Relaxed structures from a DFT study of these cases:
- the reaction tBuCOOH → O2CtBu* + H* (by O-H scission; tBuCOOH = pivalic acid) on amorphous HfO2 with 6.7 OH per nm²
- the reaction OH* + tBuCOOH → O2CtBu* + H2O (tBuCOOH = pivalic acid) on amorphous HfO2 with 6.7 OH per nm²
- pivalic acid adsorbed on amorphous HfO2 with 6.7 OH per nm²

They can include metastable forms and reference structures, such as a clean host or a free molecule. Learned potentials proposed many of the starting structures, and made any amorphous part.

A slab (C5H22Hf28O64), relaxed in r2SCAN+rVV10 with the first 49 atoms held:
119
Lattice="11.0452 0 0 -0.3012 10.8186 0 0 0 32.5" pbc="T T F"
H 3.936 6.808 6
O 4.146 7.474 6.655
H 0.503 1.544 7.021
H 2.618 3.776 7.006
O 1.034 0.885 7.479
O 1.971 3.436 7.627
H 6.892 8.544 7.691
O 1.544 9.102 7.87
O 9.528 8.735 8.066
Hf 3.057 7.979 8.209
H 4.377 10.627 8.22
O 2.018 6.307 8.3
O 4.565 9.685 8.312
O 6.901 8.256 8.61
Hf -0.088 9.996 8.558
O 10.165 4.413 8.75
Hf 2.333 1.742 8.914
O 4.261 1.958 8.916
Hf 1.026 4.792 8.981
H 6.879 6.044 8.958
O 9.872 0.572 9.287
O 6.962 5.309 9.578
O 7.57 2.533 9.751
Hf 8.725 8.243 9.782
O 1.72 0.124 9.932
Hf 5.617 9.168 10.042
O 1.548 3.061 10.13
Hf 8.717 4.309 10.109
O 3.958 7.954 10.117
Hf 5.618 2.347 10.356
O 9.403 6.454 10.39
O 10.53 9.066 10.431
O 5.564 0.263 10.567
Hf 8.797 1.012 10.78
O 7.66 9.826 10.836
O 0.983 5.385 10.872
O 5.046 4.194 10.951
O 6.887 7.56 10.973
O 9.74 2.813 11.216
Hf 6.206 5.764 11.69
O 1.466 8.172 11.661
Hf 0.732 10.249 11.7
Hf -0.152 6.857 11.828
Hf 0.517 3.438 11.92
O 7.726 4.499 11.956
O 4.279 2.08 12.061
O 6.846 1.814 12.203
Hf 3.387 7.977 12.179
O 5.192 9.052 12.168
O 10.018 0.184 12.211
O 1.033 1.514 12.363
O 4.184 6.125 12.356
O 10.29 5.051 12.619
O 2.799 10.167 12.551
Hf 5.215 0.302 12.676
Hf 3.969 3.929 12.761
O 9.401 8.102 12.849
Hf 7.373 8.731 12.794
O 2.041 4.119 13.145
O 6.764 6.862 13.442
Hf 7.522 3.067 13.621
O 5.789 4.421 13.645
O 6.703 10.446 13.616
O 0.468 9.897 13.725
O 0.43 6.845 13.939
Hf 10.772 1.054 13.975
O 8.852 1.725 14.236
O -0.041 3.157 14.206
O 3.038 8.121 14.254
H 5.519 4.945 14.417
O 4.395 0.192 14.516
O 3.83 2.814 14.554
Hf 10.313 5.136 14.609
Hf 2.264 10.095 14.737
O 8.304 4.713 14.785
Hf 10.174 8.585 14.787
O 6.465 1.952 14.963
O 7.875 8.647 14.968
O 1.53 1.244 15.094
Hf 1.918 3.309 15.075
O 3.389 5.274 15.217
O 9.605 10.483 15.248
Hf 7.522 6.612 15.265
Hf 7.876 0.218 15.4
Hf 1.979 6.827 15.395
O 9.538 6.792 15.674
O 0.883 4.992 15.833
O 0.997 8.615 15.871
Hf 4.696 1.611 15.951
O 6.051 6.048 16.431
O 3.333 0.031 16.693
O 6.136 0.182 16.652
O 3.047 3.091 16.939
H 6.504 3.339 16.93
O 8.658 1.57 17.004
Hf 4.398 5.094 16.973
O 5.548 3.301 17.055
O 3.033 6.787 17.203
H 5.63 10.257 17.223
H 2.614 0.193 17.31
O 8.231 10.253 17.473
H 0.494 1.137 17.578
C 8.944 0.591 17.771
H 2.662 2.969 17.813
H 2.872 7.144 18.079
H 0.003 10.269 18.065
C 0.239 0.483 18.418
H 10.088 2.94 18.616
O 4.086 5.126 18.945
C 9.875 0.804 18.952
H 0.967 0.628 19.223
C 9.819 2.256 19.421
H 4.648 4.634 19.548
H 9.244 9.628 19.737
H 8.817 2.52 19.764
C 9.218 10.66 20.083
H 10.512 2.403 20.253
H 8.519 0.046 20.47
H 9.93 10.774 20.904

A slab (C5H22Hf28O64), relaxed in r2SCAN+rVV10 with the first 49 atoms held:
119
Lattice="11.0452 0 0 -0.3012 10.8186 0 0 0 32.5" pbc="T T F"
H 3.936 6.808 6
O 4.146 7.474 6.655
H 0.503 1.544 7.021
H 2.618 3.776 7.006
O 1.034 0.885 7.479
O 1.971 3.436 7.627
H 6.892 8.544 7.691
O 1.544 9.102 7.87
O 9.528 8.735 8.066
Hf 3.057 7.979 8.209
H 4.377 10.627 8.22
O 2.018 6.307 8.3
O 4.565 9.685 8.312
O 6.901 8.256 8.61
Hf -0.088 9.996 8.558
O 10.165 4.413 8.75
Hf 2.333 1.742 8.914
O 4.261 1.958 8.916
Hf 1.026 4.792 8.981
H 6.879 6.044 8.958
O 9.872 0.572 9.287
O 6.962 5.309 9.578
O 7.57 2.533 9.751
Hf 8.725 8.243 9.782
O 1.72 0.124 9.932
Hf 5.617 9.168 10.042
O 1.548 3.061 10.13
Hf 8.717 4.309 10.109
O 3.958 7.954 10.117
Hf 5.618 2.347 10.356
O 9.403 6.454 10.39
O 10.53 9.066 10.431
O 5.564 0.263 10.567
Hf 8.797 1.012 10.78
O 7.66 9.826 10.836
O 0.983 5.385 10.872
O 5.046 4.194 10.951
O 6.887 7.56 10.973
O 9.74 2.813 11.216
Hf 6.206 5.764 11.69
O 1.466 8.172 11.661
Hf 0.732 10.249 11.7
Hf -0.152 6.857 11.828
Hf 0.517 3.438 11.92
O 7.726 4.499 11.956
O 4.279 2.08 12.061
O 6.846 1.814 12.203
Hf 3.387 7.977 12.179
O 5.192 9.052 12.168
O 10.016 0.185 12.212
O 1.033 1.514 12.363
O 4.184 6.125 12.359
O 10.289 5.051 12.618
O 2.8 10.166 12.55
Hf 5.214 0.302 12.676
Hf 3.968 3.929 12.76
O 9.4 8.102 12.847
Hf 7.373 8.73 12.795
O 2.04 4.12 13.145
O 6.763 6.862 13.442
Hf 7.521 3.067 13.621
O 5.788 4.421 13.645
O 6.702 10.446 13.617
O 0.467 9.898 13.725
O 0.43 6.845 13.938
Hf 10.772 1.054 13.976
O 8.851 1.727 14.239
O -0.042 3.157 14.205
O 3.038 8.122 14.254
H 5.516 4.944 14.417
O 4.394 0.192 14.517
O 3.829 2.815 14.554
Hf 10.313 5.137 14.607
Hf 2.263 10.094 14.738
O 8.303 4.713 14.784
Hf 10.173 8.585 14.786
O 6.465 1.952 14.965
O 7.875 8.646 14.966
O 1.528 1.244 15.097
Hf 1.916 3.309 15.075
O 3.391 5.277 15.217
O 9.604 10.482 15.248
Hf 7.522 6.612 15.265
Hf 7.875 0.219 15.401
Hf 1.979 6.826 15.395
O 9.538 6.792 15.673
O 0.883 4.991 15.831
O 0.997 8.615 15.87
Hf 4.694 1.612 15.951
O 6.051 6.052 16.433
O 3.333 0.03 16.694
O 6.135 0.183 16.654
O 3.044 3.092 16.94
H 6.501 3.338 16.932
O 8.663 1.558 17.015
Hf 4.398 5.097 16.974
O 5.545 3.302 17.056
O 3.033 6.789 17.204
H 5.629 10.257 17.223
H 2.614 0.192 17.313
O 8.226 10.238 17.469
H 0.498 1.069 17.604
C 8.941 0.573 17.777
H 2.657 2.973 17.814
H 2.868 7.143 18.08
H -0.02 10.208 18.103
C 0.228 0.425 18.447
H 10.128 2.904 18.637
O 4.085 5.129 18.946
C 9.865 0.772 18.967
H 0.953 0.567 19.255
C 9.83 2.224 19.436
H 4.642 4.631 19.547
H 8.828 2.51 19.759
H 9.188 9.604 19.752
C 9.179 10.637 20.096
H 10.51 2.356 20.281
H 8.479 0.043 20.472
H 9.884 10.739 20.924

A slab (C5H24Hf28O65), relaxed in r2SCAN+rVV10 with the first 49 atoms held:
122
Lattice="11.0452 0 0 -0.3012 10.8186 0 0 0 32.5" pbc="T T F"
H 3.936 6.808 6
O 4.147 7.473 6.655
H 0.503 1.544 7.021
H 2.618 3.776 7.005
O 1.034 0.885 7.479
O 1.971 3.436 7.627
H 6.892 8.544 7.691
O 1.544 9.102 7.869
O 9.528 8.735 8.066
Hf 3.057 7.979 8.209
H 4.377 10.627 8.22
O 2.018 6.307 8.3
O 4.565 9.685 8.312
O 6.901 8.257 8.61
Hf -0.088 9.996 8.559
O 10.165 4.413 8.75
Hf 2.333 1.742 8.914
O 4.261 1.958 8.916
Hf 1.026 4.792 8.981
H 6.879 6.044 8.958
O 9.872 0.572 9.287
O 6.962 5.309 9.578
O 7.571 2.533 9.751
Hf 8.725 8.243 9.782
O 1.72 0.124 9.932
Hf 5.617 9.168 10.042
O 1.548 3.061 10.13
Hf 8.717 4.309 10.109
O 3.958 7.954 10.117
Hf 5.618 2.347 10.356
O 9.403 6.454 10.389
O 10.53 9.066 10.431
O 5.564 0.263 10.567
Hf 8.797 1.012 10.78
O 7.66 9.826 10.836
O 0.983 5.385 10.872
O 5.046 4.194 10.951
O 6.887 7.56 10.973
O 9.74 2.813 11.216
Hf 6.206 5.764 11.69
O 1.466 8.172 11.661
Hf 0.733 10.249 11.7
Hf -0.152 6.857 11.828
Hf 0.517 3.438 11.92
O 7.726 4.499 11.956
O 4.279 2.079 12.061
O 6.846 1.814 12.203
Hf 3.387 7.977 12.179
O 5.192 9.052 12.168
O 9.964 0.163 12.253
O 0.994 1.489 12.344
O 4.183 6.123 12.348
O 2.767 10.171 12.543
Hf 5.195 0.305 12.639
O 10.291 5.045 12.598
Hf 4.041 3.958 12.821
O 9.408 8.095 12.8
Hf 7.384 8.726 12.761
O 2.071 3.984 13.15
O 6.755 6.917 13.485
O 6.692 10.468 13.541
Hf 7.49 3.134 13.599
O 5.814 4.308 13.601
O 0.424 9.91 13.728
O 0.384 6.873 13.932
Hf 10.774 1.07 13.959
O 8.852 1.709 14.248
O -0.074 3.153 14.192
O 2.994 8.113 14.251
O 4.409 0.1 14.497
Hf 10.236 5.146 14.582
Hf 2.233 10.077 14.737
O 8.302 4.688 14.829
Hf 10.156 8.585 14.751
O 3.864 2.817 14.897
H 5.829 4.88 14.912
O 7.985 8.802 14.865
O 6.512 1.89 15.031
O 1.524 1.233 15.075
Hf 1.869 3.312 15.101
O 3.236 5.265 15.078
Hf 7.897 0.183 15.251
Hf 7.443 6.715 15.383
Hf 1.908 6.814 15.384
O 9.674 10.539 15.475
O 9.48 6.832 15.635
O 0.766 5.005 15.827
O 5.916 5.324 15.844
O 0.975 8.631 15.869
Hf 4.835 1.395 15.968
O 6.011 10.681 16.595
H 10.426 0.389 16.73
O 3.033 10.784 16.681
Hf 4.215 4.834 16.829
H 5.847 9.755 16.839
O 6.666 7.651 16.963
O 8.426 1.463 17.115
O 2.584 3.446 17.149
O 2.896 6.524 17.219
H 2.662 0.136 17.348
O 5.204 2.975 17.401
H 6.163 3.087 17.443
O 10.567 1.005 17.559
H 6.101 7.16 17.581
H 1.894 3.797 17.724
C 9.453 1.643 17.781
H 8.205 4.046 17.93
H 3.053 7.023 18.024
H 10.839 4.042 18.053
O 4.928 5.711 18.506
C 8.261 3.532 18.894
C 9.473 2.604 18.956
H 0.59 2.761 19.008
C 10.768 3.421 18.952
H 5.582 5.244 19.032
H 7.339 2.97 19.054
H 8.339 4.286 19.68
H 10.78 4.083 19.819
H 8.505 1.124 20.235
C 9.408 1.738 20.227
H 10.277 1.084 20.298
H 9.389 2.389 21.103
